Relaxed structures: Pt3Sn(111) on WO3(−101) (monoclinic tungsten trioxide structure)

The metal film is strained to fit the substrate, and the learned potential PET-MAD placed it. DFT then relaxed the substrate's upper half and the film's two nearest planes, with the rest of the film rigid.

The interface (96 O, 48 Pt, 16 Sn and 32 W atoms), relaxed in r2SCAN+rVV10:
192
Lattice="-7.6194 7.4324 0 -7.6194 -7.4324 0 0 0 36.381" pbc="T T F"
O -10.736 -3.789 5.501
O -11.168 0.102 5.5
O -3.549 0.102 5.5
O -10.736 3.643 5.501
W -10.818 -3.649 7.18
W -11.04 0.087 7.182
W -3.421 0.087 7.182
W -10.818 3.783 7.18
O -10.7 -1.817 7.352
O -3.081 -1.817 7.352
O -11.15 1.896 7.521
O -3.531 1.896 7.521
O -9.154 -3.916 8.002
O -4.948 -3.485 8.006
O -12.684 -0.242 8.013
O -5.064 -0.242 8.013
O -9.255 0.184 7.977
O -1.636 0.184 7.977
O -9.154 3.516 8.002
O -4.948 3.947 8.006
O -7.039 -3.47 9.605
O -14.818 -0.379 9.626
O -7.199 -0.379 9.626
O -13.097 1.789 9.605
O -5.478 1.789 9.605
O -7.039 3.962 9.605
O -9.336 -1.934 9.701
O -9.336 5.498 9.701
W -5.035 -3.921 9.832
W -9.236 -0.148 9.821
W -1.616 -0.148 9.821
W -5.035 3.512 9.832
W -8.735 -3.847 9.886
W -13.09 -0.205 9.907
W -5.47 -0.205 9.907
W -8.735 3.585 9.886
O -10.971 0.192 10.033
O -3.351 0.192 10.033
O -8.686 -5.637 10.076
O -10.899 -4.053 10.058
O -8.686 1.796 10.076
O -10.899 3.38 10.058
O -12.616 -1.916 10.191
O -4.997 -1.916 10.191
O -5.533 -3.999 11.713
O -8.776 -3.454 11.703
O -8.792 -0.272 11.707
O -1.172 -0.272 11.707
O -13.131 0.277 11.705
O -5.512 0.277 11.705
O -5.533 3.433 11.713
O -8.776 3.978 11.703
O -10.969 -3.924 13.229
O -12.62 -1.792 13.18
O -5.001 -1.792 13.18
O -10.873 0.377 13.228
O -3.254 0.377 13.228
O -10.969 3.509 13.229
O -8.666 -5.502 13.272
O -8.666 1.931 13.272
W -5.446 -3.503 13.497
W -8.751 0.16 13.502
W -1.131 0.16 13.502
W -5.446 3.93 13.497
W -9.283 -3.557 13.569
W -12.588 0.214 13.574
W -4.968 0.214 13.574
W -9.283 3.876 13.569
O -7.165 -3.341 13.839
O -9.361 -1.78 13.792
O -7.059 -0.203 13.844
O -7.164 4.09 13.839
O -9.36 5.653 13.795
O -14.681 -0.204 13.85
O -13.037 1.93 13.867
O -5.417 1.928 13.874
O -9.258 -3.985 15.395
O -4.886 -3.446 15.382
O -12.474 -0.234 15.385
O -4.846 -0.25 15.381
O -9.269 0.285 15.395
O -1.677 0.304 15.38
O -9.263 3.447 15.392
O -4.883 3.988 15.378
O -8.803 -1.872 16.947
O -8.806 5.566 16.917
O -7.021 -3.964 17.003
O -14.706 0.205 16.992
O -7.075 0.203 17.02
O -4.88 1.84 17.044
O -7.021 3.472 16.996
O -12.499 1.841 17.061
W -8.771 -3.808 17.222
W -4.889 -3.751 17.2
W -12.963 -0.055 17.215
W -9.216 -0.083 17.203
W -5.33 -0.058 17.193
W -1.597 -0.083 17.17
W -8.77 3.625 17.221
W -4.887 3.682 17.198
O -13.027 -1.885 17.409
O -5.406 -1.884 17.414
O -9.152 -5.596 17.52
O -10.794 -3.499 17.549
O -3.31 -0.263 17.548
O -9.158 1.844 17.516
O -10.797 3.94 17.55
O -10.933 -0.26 17.561
O -5.381 -3.884 19.131
O -8.595 -3.434 19.133
O -8.677 -0.252 19.098
O -1.077 -0.28 19.08
O -13.075 0.196 19.138
O -5.402 0.209 19.136
O -5.365 3.545 19.122
O -8.6 4.019 19.118
O -7.305 1.908 19.634
O -7.307 -5.537 19.755
W -7.067 0.106 19.93
W -6.965 -3.64 20.025
O -6.776 -1.796 20.046
W -14.762 0.079 19.954
W -6.962 3.771 20.006
O -6.772 5.614 20.055
O -14.98 0.123 21.709
O -7.078 0.286 21.69
O -6.908 3.506 21.739
O -6.918 -3.852 21.767
Sn -10.071 -3.132 23.62
Sn -6.117 0.483 23.615
Sn -7.649 6.64 23.633
Sn -11.363 2.826 23.681
Pt -6.564 -4.179 23.818
Pt -6.619 3.198 23.84
Pt -10.501 -0.46 23.949
Pt -8.832 -5.632 24.038
Pt -12.702 -2.044 24.031
Pt -4.947 -1.956 24.044
Pt -2.79 -0.385 23.966
Pt -8.843 1.619 24.093
Pt -4.042 2.138 24.117
Pt -9.245 4.5 24.131
Pt -7.897 -1.579 24.166
Pt -13.003 0.73 24.174
Pt -7.483 -7.01 26.121
Pt -8.455 -3.854 26.092
Pt -11.227 -3.297 26.134
Pt -3.666 -3.316 26.132
Pt -7.373 0.405 26.106
Pt -10.74 1.376 26.126
Pt -6.926 5.098 26.076
Pt -5.81 -4.93 26.238
Pt -4.603 -0.196 26.17
Sn -6.397 -2.232 26.269
Pt -1.935 -1.3 26.33
Pt -9.514 -1.205 26.343
Sn -12.394 -0.684 26.311
Sn -2.584 1.493 26.285
Pt -5.751 2.518 26.252
Sn -8.58 3.061 26.288
Sn -7.343 -5.265 28.505
Pt -10.2 -4.336 28.505
Pt -5.438 -3.407 28.505
Pt -8.295 -2.478 28.505
Pt -11.153 -1.549 28.505
Sn -3.533 -1.549 28.505
Pt -14.01 -0.62 28.505
Pt -6.391 -0.62 28.505
Sn -9.248 0.31 28.505
Pt -1.628 0.309 28.505
Pt -12.105 1.239 28.505
Pt -4.486 1.239 28.505
Pt -7.343 2.168 28.505
Pt -10.2 3.097 28.505
Sn -5.438 4.026 28.505
Pt -8.295 4.955 28.505
Pt -8.93 -5.575 30.82
Pt -7.025 -3.716 30.82
Sn -9.883 -2.787 30.82
Pt -12.74 -1.858 30.82
Pt -5.121 -1.858 30.82
Pt -7.978 -0.929 30.82
Pt -10.835 0 30.82
Pt -3.216 0 30.82
Pt -13.692 0.929 30.82
Sn -6.073 0.929 30.82
Pt -8.93 1.858 30.82
Sn -11.787 2.787 30.82
Pt -4.168 2.787 30.82
Pt -7.025 3.716 30.82
Pt -9.883 4.645 30.82
Sn -7.978 6.503 30.82

The substrate's slab alone (96 O and 32 W atoms), relaxed in r2SCAN+rVV10:
128
Lattice="-7.6194 7.4324 0 -7.6194 -7.4324 0 0 0 36.381" pbc="T T F"
O -10.736 -3.789 5.501
O -11.168 0.102 5.5
O -3.549 0.102 5.5
O -10.736 3.643 5.501
W -10.818 -3.649 7.18
W -11.04 0.087 7.182
W -3.421 0.087 7.182
W -10.818 3.783 7.18
O -10.7 -1.817 7.352
O -3.081 -1.817 7.352
O -11.15 1.896 7.521
O -3.531 1.896 7.521
O -9.154 -3.916 8.002
O -4.948 -3.485 8.006
O -12.684 -0.242 8.013
O -5.064 -0.242 8.013
O -9.255 0.184 7.977
O -1.636 0.184 7.977
O -9.154 3.516 8.002
O -4.948 3.947 8.006
O -7.039 -3.47 9.605
O -14.818 -0.379 9.626
O -7.199 -0.379 9.626
O -13.097 1.789 9.605
O -5.478 1.789 9.605
O -7.039 3.962 9.605
O -9.336 -1.934 9.701
O -9.336 5.498 9.701
W -5.035 -3.921 9.832
W -9.236 -0.148 9.821
W -1.616 -0.148 9.821
W -5.035 3.512 9.832
W -8.735 -3.847 9.886
W -13.09 -0.205 9.907
W -5.47 -0.205 9.907
W -8.735 3.585 9.886
O -10.971 0.192 10.033
O -3.351 0.192 10.033
O -8.686 -5.637 10.076
O -10.899 -4.053 10.058
O -8.686 1.796 10.076
O -10.899 3.38 10.058
O -12.616 -1.916 10.191
O -4.997 -1.916 10.191
O -5.533 -3.999 11.713
O -8.776 -3.454 11.703
O -8.792 -0.272 11.707
O -1.172 -0.272 11.707
O -13.131 0.277 11.705
O -5.512 0.277 11.705
O -5.533 3.433 11.713
O -8.776 3.978 11.703
O -10.969 -3.924 13.229
O -12.62 -1.792 13.18
O -5.001 -1.792 13.18
O -10.873 0.377 13.228
O -3.254 0.377 13.228
O -10.969 3.509 13.229
O -8.666 -5.502 13.272
O -8.666 1.931 13.272
W -5.446 -3.503 13.497
W -8.751 0.16 13.502
W -1.131 0.16 13.502
W -5.446 3.93 13.497
W -9.283 -3.557 13.569
W -12.588 0.214 13.574
W -4.968 0.214 13.574
W -9.283 3.876 13.569
O -7.166 -3.332 13.812
O -9.373 -1.784 13.78
O -14.68 -0.214 13.816
O -7.06 -0.214 13.816
O -7.166 4.1 13.813
O -9.373 5.648 13.78
O -13.049 1.924 13.855
O -5.43 1.924 13.855
O -9.23 -3.997 15.37
O -4.906 -3.468 15.358
O -12.495 -0.255 15.356
O -4.876 -0.255 15.356
O -9.245 0.271 15.378
O -1.628 0.271 15.377
O -9.23 3.436 15.37
O -4.905 3.963 15.358
O -8.707 -1.912 16.897
O -8.706 5.521 16.897
O -7 -4.061 17.031
O -14.69 0.2 17.034
O -7.07 0.201 17.035
O -12.402 1.795 17.002
O -4.782 1.794 17.002
O -7 3.37 17.03
W -8.756 -3.918 17.248
W -4.841 -3.848 17.179
W -9.195 -0.203 17.177
W -1.576 -0.203 17.175
W -12.957 -0.148 17.245
W -5.337 -0.148 17.244
W -8.755 3.514 17.248
W -4.841 3.584 17.178
O -10.764 -3.463 17.448
O -13.064 -1.934 17.35
O -5.444 -1.933 17.352
O -10.764 3.97 17.448
O -9.208 -5.642 17.473
O -10.921 -0.392 17.459
O -3.301 -0.392 17.459
O -9.209 1.791 17.474
O -5.25 -3.906 19.068
O -8.671 -3.491 19.074
O -8.783 -0.233 19.067
O -1.164 -0.233 19.069
O -12.975 0.178 19.089
O -5.353 0.181 19.092
O -5.251 3.526 19.067
O -8.67 3.944 19.073
O -7.24 -5.536 19.562
O -7.243 1.897 19.561
O -6.805 -1.816 19.704
O -6.805 5.616 19.709
W -6.916 -3.649 19.89
W -14.756 0.084 19.894
W -7.135 0.085 19.893
W -6.916 3.783 19.891
O -6.827 -3.774 21.57
O -14.876 0.091 21.577
O -7.255 0.092 21.575
O -6.827 3.657 21.571

The strained film alone (48 Pt and 16 Sn atoms), relaxed in r2SCAN+rVV10:
64
Lattice="-7.6194 7.4324 0 -7.6194 -7.4324 0 0 0 36.381" pbc="T T F"
Sn -9.943 -3.14 23.637
Sn -6.13 0.569 23.644
Sn -11.461 2.812 23.673
Sn -7.658 6.539 23.674
Pt -8.764 -5.651 24.017
Pt -6.588 -4.076 23.961
Pt -4.947 -1.943 24.02
Pt -10.534 -0.482 23.955
Pt -2.79 -0.35 23.955
Pt -6.733 3.233 23.966
Pt -12.66 -2.136 24.055
Pt -7.853 -1.509 24.102
Pt -13.102 0.709 24.1
Pt -8.859 1.59 24.05
Pt -4.047 2.225 24.097
Pt -9.296 4.437 24.102
Pt -7.504 -7.04 26.134
Pt -8.411 -3.882 26.125
Pt -11.18 -3.285 26.141
Pt -3.688 -3.329 26.131
Pt -4.601 -0.171 26.133
Pt -7.368 0.429 26.129
Pt -10.74 1.353 26.101
Pt -6.938 5.075 26.09
Pt -5.763 -5.041 26.328
Sn -6.38 -2.229 26.252
Pt -1.959 -1.32 26.322
Pt -9.478 -1.21 26.331
Sn -12.407 -0.682 26.277
Sn -2.576 1.493 26.251
Pt -5.666 2.505 26.335
Sn -8.595 3.035 26.274
Sn -7.343 -5.265 28.505
Pt -10.2 -4.336 28.505
Pt -5.438 -3.407 28.505
Pt -8.295 -2.478 28.505
Pt -11.153 -1.549 28.505
Sn -3.533 -1.549 28.505
Pt -14.01 -0.62 28.505
Pt -6.391 -0.62 28.505
Sn -9.248 0.31 28.505
Pt -1.628 0.309 28.505
Pt -12.105 1.239 28.505
Pt -4.486 1.239 28.505
Pt -7.343 2.168 28.505
Pt -10.2 3.097 28.505
Sn -5.438 4.026 28.505
Pt -8.295 4.955 28.505
Pt -8.93 -5.575 30.82
Pt -7.025 -3.716 30.82
Sn -9.883 -2.787 30.82
Pt -12.74 -1.858 30.82
Pt -5.121 -1.858 30.82
Pt -7.978 -0.929 30.82
Pt -10.835 0 30.82
Pt -3.216 0 30.82
Pt -13.692 0.929 30.82
Sn -6.073 0.929 30.82
Pt -8.93 1.858 30.82
Sn -11.787 2.787 30.82
Pt -4.168 2.787 30.82
Pt -7.025 3.716 30.82
Pt -9.883 4.645 30.82
Sn -7.978 6.503 30.82

The substrate's slab alone (96 O and 32 W atoms), relaxed in r2SCAN+rVV10:
128
Lattice="-7.6194 7.4324 0 -7.6194 -7.4324 0 0 0 36.381" pbc="T T F"
O -10.736 -3.789 5.501
O -11.168 0.102 5.5
O -3.549 0.102 5.5
O -10.736 3.643 5.501
W -10.818 -3.649 7.18
W -11.04 0.087 7.182
W -3.421 0.087 7.182
W -10.818 3.783 7.18
O -10.7 -1.817 7.352
O -3.081 -1.817 7.352
O -11.15 1.896 7.521
O -3.531 1.896 7.521
O -9.154 -3.916 8.002
O -4.948 -3.485 8.006
O -12.684 -0.242 8.013
O -5.064 -0.242 8.013
O -9.255 0.184 7.977
O -1.636 0.184 7.977
O -9.154 3.516 8.002
O -4.948 3.947 8.006
O -7.039 -3.47 9.605
O -14.818 -0.379 9.626
O -7.199 -0.379 9.626
O -13.097 1.789 9.605
O -5.478 1.789 9.605
O -7.039 3.962 9.605
O -9.336 -1.934 9.701
O -9.336 5.498 9.701
W -5.035 -3.921 9.832
W -9.236 -0.148 9.821
W -1.616 -0.148 9.821
W -5.035 3.512 9.832
W -8.735 -3.847 9.886
W -13.09 -0.205 9.907
W -5.47 -0.205 9.907
W -8.735 3.585 9.886
O -10.971 0.192 10.033
O -3.351 0.192 10.033
O -8.686 -5.637 10.076
O -10.899 -4.053 10.058
O -8.686 1.796 10.076
O -10.899 3.38 10.058
O -12.616 -1.916 10.191
O -4.997 -1.916 10.191
O -5.533 -3.999 11.713
O -8.776 -3.454 11.703
O -8.792 -0.272 11.707
O -1.172 -0.272 11.707
O -13.131 0.277 11.705
O -5.512 0.277 11.705
O -5.533 3.433 11.713
O -8.776 3.978 11.703
O -10.969 -3.924 13.229
O -12.62 -1.792 13.18
O -5.001 -1.792 13.18
O -10.873 0.377 13.228
O -3.254 0.377 13.228
O -10.969 3.509 13.229
O -8.666 -5.502 13.272
O -8.666 1.931 13.272
W -5.446 -3.503 13.497
W -8.751 0.16 13.502
W -1.131 0.16 13.502
W -5.446 3.93 13.497
W -9.283 -3.557 13.569
W -12.588 0.214 13.574
W -4.968 0.214 13.574
W -9.283 3.876 13.569
O -7.166 -3.334 13.807
O -9.372 -1.783 13.765
O -14.676 -0.211 13.807
O -7.056 -0.211 13.807
O -7.166 4.099 13.807
O -9.372 5.649 13.765
O -13.043 1.924 13.858
O -5.424 1.924 13.858
O -9.231 -3.975 15.368
O -4.917 -3.452 15.368
O -12.507 -0.273 15.361
O -4.887 -0.273 15.361
O -9.239 0.246 15.372
O -1.62 0.246 15.372
O -9.231 3.458 15.368
O -4.917 3.981 15.368
O -13.049 1.796 16.89
O -5.43 1.796 16.89
O -9.356 -1.925 17.011
O -14.75 -0.352 17.025
O -7.13 -0.352 17.025
O -9.356 5.507 17.011
O -7.063 -3.52 17.051
O -7.064 3.912 17.051
W -4.946 -3.931 17.169
W -12.994 -0.214 17.242
W -5.374 -0.214 17.242
W -9.295 -0.137 17.193
W -1.676 -0.137 17.193
W -4.946 3.501 17.169
W -8.798 -3.87 17.253
W -8.798 3.563 17.253
O -8.69 -5.654 17.365
O -10.836 -4.111 17.441
O -8.69 1.778 17.365
O -10.836 3.321 17.441
O -12.542 -1.931 17.462
O -4.923 -1.931 17.462
O -10.99 0.251 17.462
O -3.371 0.251 17.462
O -5.348 -3.955 19.061
O -8.783 -3.54 19.1
O -8.876 -0.196 19.074
O -1.257 -0.196 19.074
O -13.075 0.223 19.069
O -5.456 0.223 19.069
O -5.348 3.477 19.061
O -8.783 3.893 19.1
O -6.886 -1.822 19.554
O -6.886 5.61 19.554
O -7.324 -5.536 19.709
O -7.324 1.896 19.709
W -6.997 -3.632 19.889
W -14.825 0.066 19.891
W -7.206 0.066 19.891
W -6.997 3.8 19.889
O -6.876 -3.622 21.57
O -14.902 -0.064 21.571
O -7.283 -0.064 21.571
O -6.876 3.81 21.57

The strained film alone (48 Pt and 16 Sn atoms), relaxed in r2SCAN+rVV10:
64
Lattice="-7.6194 7.4324 0 -7.6194 -7.4324 0 0 0 36.381" pbc="T T F"
Sn -9.478 -4.4 23.27
Sn -5.668 -0.683 23.27
Sn -11.382 1.175 23.27
Sn -7.573 4.891 23.27
Pt -6.251 -5.189 23.612
Pt -4.541 -3.142 23.575
Pt -7.592 -2.591 23.645
Pt -2.441 -1.472 23.612
Pt -10.255 -1.284 23.575
Pt -13.307 -0.733 23.645
Pt -8.156 0.386 23.612
Pt -0.731 0.574 23.575
Pt -3.783 1.125 23.645
Pt -6.446 2.432 23.575
Pt -9.497 2.983 23.645
Pt -4.346 4.102 23.612
Pt -8.019 -5.16 25.797
Sn -6.073 -3.404 25.79
Sn -11.788 -1.546 25.79
Pt -4.209 -1.444 25.797
Pt -7.012 -0.79 25.778
Sn -2.264 0.312 25.79
Pt -9.924 0.414 25.797
Pt -12.727 1.069 25.778
Sn -7.978 2.17 25.79
Pt -3.203 2.927 25.778
Pt -6.114 4.13 25.797
Pt -8.917 4.785 25.778
Pt -9.119 -2.443 25.893
Pt -5.31 1.274 25.893
Pt -11.024 3.132 25.893
Pt -7.214 6.848 25.893
Sn -6.939 -6.445 28.098
Pt -5.034 -4.587 28.098
Pt -7.891 -3.658 28.098
Pt -10.749 -2.729 28.098
Sn -3.129 -2.729 28.098
Pt -5.987 -1.8 28.098
Sn -8.844 -0.871 28.098
Pt -1.225 -0.871 28.098
Pt -11.701 0.058 28.098
Pt -4.082 0.058 28.098
Pt -6.939 0.987 28.098
Pt -9.796 1.917 28.098
Pt -2.177 1.917 28.098
Sn -5.034 2.846 28.098
Pt -7.891 3.775 28.098
Pt -5.987 5.633 28.098
Pt -6.622 -4.897 30.413
Sn -9.479 -3.967 30.413
Pt -4.717 -3.038 30.413
Pt -7.574 -2.109 30.413
Pt -10.431 -1.18 30.413
Pt -2.812 -1.18 30.413
Pt -13.289 -0.251 30.413
Sn -5.669 -0.251 30.413
Pt -8.526 0.678 30.413
Pt -0.907 0.678 30.413
Sn -11.384 1.607 30.413
Pt -3.764 1.607 30.413
Pt -6.622 2.536 30.413
Pt -9.479 3.465 30.413
Pt -4.717 4.394 30.413
Sn -7.574 5.323 30.413
